Relaxed structures: P-6m2 WC(11-20) on P63/mcm Nb5N6(10-12)

5 cells of WC(11-20) on 1 of Nb5N6(10-12), with [1-100] along [1-210]; the film is strained by +3.3% and −2.9% in the plane and −0.1% along its normal. The learned potential PET-MAD placed the film on the substrate, for up to three pairs of terminations. DFT then relaxed up to 6 Å on each side of the interface, with the rest of the substrate held and the rest of the film rigid, and the same atoms of each slab alone.

The interface (40 C, 48 N, 40 Nb and 40 W atoms), relaxed in r2SCAN+rVV10:
168
Lattice="5.1997 0 0 0 13.7477 0 0 0 38.4" pbc="T T F"
N 0.996 3.968 7.072
N 1.614 10.841 7.073
N 1.849 0.91 7.443
Nb 1.683 5.847 7.436
N 0.754 7.782 7.439
Nb 0.926 12.721 7.435
Nb 2.431 2.846 7.881
N 3.423 4.937 7.935
Nb 0.179 9.719 7.879
N 4.382 11.81 7.925
Nb 3.522 0.017 8.437
Nb 4.286 6.89 8.438
N 4.308 1.999 8.567
N 3.497 8.871 8.569
Nb 5.011 3.987 8.743
Nb 2.796 10.857 8.746
N 0.841 5.829 9.247
N 1.767 12.702 9.246
Nb 0.851 0.95 9.475
Nb 1.751 7.822 9.479
N 1.696 2.948 9.662
N 0.908 9.821 9.662
N 4.31 0.006 10.375
N 3.493 6.878 10.376
Nb 3.46 1.998 10.651
Nb 4.34 8.872 10.652
N 4.38 3.945 10.863
N 3.42 10.82 10.86
Nb 0.003 5.87 11.182
Nb 2.599 12.744 11.182
N 1.722 0.941 11.465
N 0.879 7.816 11.469
Nb 0.908 2.946 11.743
Nb 1.692 9.819 11.743
N 1.715 4.944 12.041
N 0.886 11.818 12.039
Nb 2.6 6.864 12.31
Nb 0 13.738 12.31
N 4.369 1.931 12.614
N 3.43 8.805 12.614
Nb 3.443 3.893 12.846
Nb 4.356 10.767 12.846
N 4.315 5.887 13.116
N 3.485 12.761 13.116
N 1.715 2.935 13.772
N 0.885 9.808 13.772
Nb 0.843 4.929 14.041
Nb 1.756 11.803 14.041
N 0.83 0.017 14.273
N 1.77 6.891 14.273
Nb 5.196 1.971 14.582
Nb 2.608 8.795 14.604
N 4.314 3.877 14.858
N 3.487 10.738 14.859
Nb 4.286 12.772 15.122
Nb 3.502 5.884 15.158
N 3.481 1.058 15.393
N 4.304 7.893 15.444
Nb 0.037 9.842 15.721
Nb 2.589 2.98 15.777
N 1.782 4.885 16.044
N 0.799 11.775 15.985
Nb 1.757 0.015 16.215
Nb 0.794 6.819 16.288
N 0.908 2.028 16.529
N 1.68 8.813 16.536
N 3.484 12.847 17.134
N 4.251 5.937 17.208
Nb 4.397 1.042 17.403
Nb 3.387 7.863 17.46
N 4.394 9.821 17.579
N 3.482 3.02 17.683
Nb 2.616 4.949 18.106
Nb 5.143 11.801 18.091
N 0.87 0.034 18.199
N 1.633 6.843 18.295
Nb 1.788 2.035 18.627
Nb 0.792 8.791 18.595
N 1.616 10.871 18.607
N 0.982 4.041 18.858
Nb 2.515 12.839 19.03
Nb 3.263 10.053 19.257
N 3.563 0.973 19.378
Nb 4.564 2.895 19.616
N 4.121 7.937 19.569
Nb 0.337 6.005 19.777
N 3.699 4.892 19.944
N 4.269 11.815 19.865
C 1.257 2.137 21.18
W 2.978 0.806 21.316
W 2.95 6.234 21.348
C 1.31 7.52 21.298
W 2.847 3.533 21.438
C 1.251 4.964 21.412
C 1.463 13.11 21.403
W 2.942 8.932 21.484
C 1.473 10.322 21.52
W 3.028 11.739 21.477
W 0.416 0.742 22.69
W 0.354 3.489 22.711
W 0.414 8.992 22.742
W 0.453 11.748 22.736
C 3.836 2.132 22.765
C 3.835 4.88 22.805
W 0.383 6.252 22.771
C 3.888 7.579 22.802
C 3.914 10.341 22.832
C 3.912 13.162 22.778
W 2.991 0.751 24.23
C 1.242 2.12 24.184
W 2.969 3.492 24.234
C 1.242 4.861 24.217
W 2.992 6.243 24.241
C 1.269 7.62 24.228
C 1.274 10.37 24.226
C 1.274 13.129 24.196
W 2.996 8.991 24.264
W 3.008 11.748 24.255
W 0.391 0.749 25.655
C 3.867 2.12 25.677
W 0.385 3.493 25.662
C 3.866 4.868 25.684
W 0.389 6.241 25.677
C 3.876 7.615 25.689
W 0.393 8.993 25.674
C 3.88 10.372 25.692
W 0.401 11.749 25.664
C 3.879 13.125 25.681
W 2.989 0.747 27.125
C 1.261 2.12 27.125
W 2.989 3.496 27.125
C 1.261 4.87 27.125
W 2.989 6.246 27.125
C 1.261 7.619 27.125
W 2.989 8.995 27.125
C 1.261 10.369 27.125
W 2.989 11.745 27.125
C 1.261 13.118 27.125
W 0.402 0.746 28.57
C 3.862 2.119 28.565
W 0.402 3.496 28.57
C 3.862 4.869 28.565
W 0.402 6.245 28.57
C 3.862 7.618 28.565
W 0.402 8.995 28.57
C 3.862 10.368 28.565
W 0.402 11.744 28.57
C 3.862 13.117 28.565
C 1.279 2.119 30.036
C 1.279 4.868 30.036
C 1.279 7.618 30.036
C 1.279 10.367 30.036
C 1.279 13.117 30.036
W 2.999 0.747 30.065
W 2.999 3.497 30.065
W 2.999 6.246 30.065
W 2.999 8.996 30.065
W 2.999 11.745 30.065
C 3.996 2.118 31.317
C 3.996 4.868 31.317
C 3.996 7.617 31.317
C 3.996 10.367 31.317
C 3.996 13.117 31.317
W 0.281 0.746 31.359
W 0.281 3.495 31.359
W 0.281 6.245 31.359
W 0.281 8.994 31.359
W 0.281 11.744 31.359

The slab of P63/mcm Nb5N6(10-12) alone (48 N and 40 Nb atoms), relaxed in r2SCAN+rVV10:
88
Lattice="5.1997 0 0 0 13.7477 0 0 0 25.92" pbc="T T F"
N 0.996 3.968 6.589
N 1.614 10.841 6.59
N 1.849 0.91 6.96
Nb 1.683 5.847 6.953
N 0.754 7.782 6.956
Nb 0.926 12.721 6.952
Nb 2.431 2.846 7.398
Nb 0.179 9.719 7.396
N 4.382 11.81 7.442
N 3.423 4.937 7.452
Nb 3.522 0.017 7.954
Nb 4.286 6.89 7.955
N 4.308 1.999 8.084
N 3.497 8.871 8.086
Nb 5.011 3.987 8.26
Nb 2.796 10.857 8.263
N 0.841 5.829 8.764
N 1.767 12.702 8.763
Nb 0.851 0.95 8.992
Nb 1.751 7.822 8.996
N 1.696 2.948 9.179
N 0.908 9.821 9.179
N 4.31 0.006 9.892
N 3.493 6.878 9.893
Nb 3.46 1.998 10.168
Nb 4.34 8.872 10.168
N 4.38 3.945 10.38
N 3.42 10.82 10.377
Nb 0.003 5.87 10.699
Nb 2.599 12.744 10.699
N 1.722 0.941 10.982
N 0.879 7.816 10.986
Nb 0.908 2.946 11.26
Nb 1.692 9.819 11.26
N 1.715 4.944 11.558
N 0.886 11.818 11.556
Nb 2.6 6.864 11.826
Nb 0 13.738 11.826
N 4.369 1.931 12.131
N 3.43 8.805 12.131
Nb 3.443 3.893 12.363
Nb 4.356 10.767 12.363
N 4.315 5.887 12.633
N 3.485 12.761 12.633
N 1.715 2.935 13.289
N 0.885 9.808 13.289
Nb 0.843 4.929 13.558
Nb 1.756 11.803 13.558
N 0.83 0.017 13.79
N 1.77 6.891 13.79
Nb 0.01 1.966 14.086
Nb 2.589 8.839 14.086
N 4.309 3.871 14.373
N 3.491 10.745 14.373
Nb 3.511 5.877 14.671
Nb 4.289 12.751 14.671
N 3.493 1.022 14.946
N 4.307 7.896 14.946
Nb 2.587 2.986 15.308
Nb 0.013 9.859 15.309
N 1.778 4.89 15.559
N 0.823 11.763 15.559
Nb 0.862 6.836 15.756
Nb 1.738 13.71 15.756
N 0.879 1.952 16.008
N 1.721 8.825 16.008
N 4.292 5.921 16.758
N 3.508 12.795 16.758
Nb 4.367 1.022 16.934
Nb 3.433 7.896 16.934
N 3.507 3.02 17.134
N 4.293 9.894 17.134
Nb 2.473 4.812 17.682
Nb 0.128 11.686 17.681
N 1.728 6.834 17.799
N 0.872 13.708 17.799
Nb 1.698 2.01 17.925
Nb 0.903 8.885 17.926
N 0.833 3.94 18.48
N 1.767 10.815 18.48
Nb 5.047 6.038 18.573
Nb 2.753 12.911 18.573
N 3.342 1.071 18.939
N 4.457 7.945 18.939
Nb 4.285 3.065 18.966
Nb 3.515 9.939 18.966
N 3.63 4.988 19.401
N 4.171 11.862 19.4

The strained slab of P-6m2 WC(11-20) alone (40 C and 40 W atoms), relaxed in r2SCAN+rVV10:
80
Lattice="5.1997 0 0 0 13.7477 0 0 0 23.04" pbc="T T F"
W 3.018 0.67 6.556
C 1.522 2.045 6.615
W 3.018 3.42 6.556
C 1.522 4.794 6.615
W 3.018 6.169 6.556
C 1.523 7.544 6.615
W 3.018 8.919 6.556
C 1.522 10.293 6.615
W 3.018 11.668 6.556
C 1.522 13.043 6.615
W 0.53 0.67 7.895
C 4.02 2.045 7.89
W 0.53 3.42 7.895
C 4.02 4.794 7.89
W 0.53 6.169 7.895
C 4.02 7.544 7.89
W 0.53 8.919 7.895
C 4.02 10.293 7.89
W 0.53 11.668 7.895
C 4.02 13.043 7.89
W 3.128 0.67 9.353
C 1.399 2.045 9.359
W 3.128 3.42 9.353
C 1.399 4.794 9.359
W 3.128 6.169 9.353
C 1.399 7.544 9.359
W 3.129 8.919 9.353
C 1.399 10.293 9.359
W 3.129 11.668 9.353
C 1.399 13.043 9.359
W 0.518 0.67 10.8
C 3.999 2.045 10.809
W 0.518 3.42 10.8
C 3.999 4.795 10.809
W 0.518 6.169 10.8
C 3.999 7.544 10.809
W 0.518 8.919 10.8
C 3.999 10.294 10.809
W 0.518 11.668 10.8
C 3.999 13.043 10.809
W 3.12 0.671 12.252
C 1.391 2.044 12.253
W 3.12 3.42 12.252
C 1.391 4.793 12.253
W 3.12 6.17 12.252
C 1.391 7.543 12.253
W 3.12 8.919 12.252
C 1.391 10.293 12.253
W 3.12 11.669 12.252
C 1.391 13.042 12.253
W 0.533 0.67 13.697
C 3.992 2.043 13.692
W 0.533 3.42 13.697
C 3.992 4.793 13.692
W 0.533 6.169 13.697
C 3.992 7.542 13.692
W 0.533 8.919 13.697
C 3.992 10.292 13.692
W 0.533 11.668 13.697
C 3.992 13.041 13.692
W 3.13 0.671 15.192
C 1.41 2.043 15.163
W 3.13 3.421 15.192
C 1.41 4.792 15.163
W 3.13 6.17 15.192
C 1.41 7.542 15.163
W 3.13 8.92 15.192
C 1.41 10.291 15.163
W 3.13 11.669 15.192
C 1.41 13.041 15.163
C 4.126 2.042 16.445
C 4.126 4.792 16.445
C 4.126 7.541 16.445
C 4.126 10.291 16.445
C 4.126 13.04 16.445
W 0.411 0.67 16.486
W 0.411 3.419 16.486
W 0.411 6.169 16.486
W 0.411 8.918 16.486
W 0.411 11.668 16.486
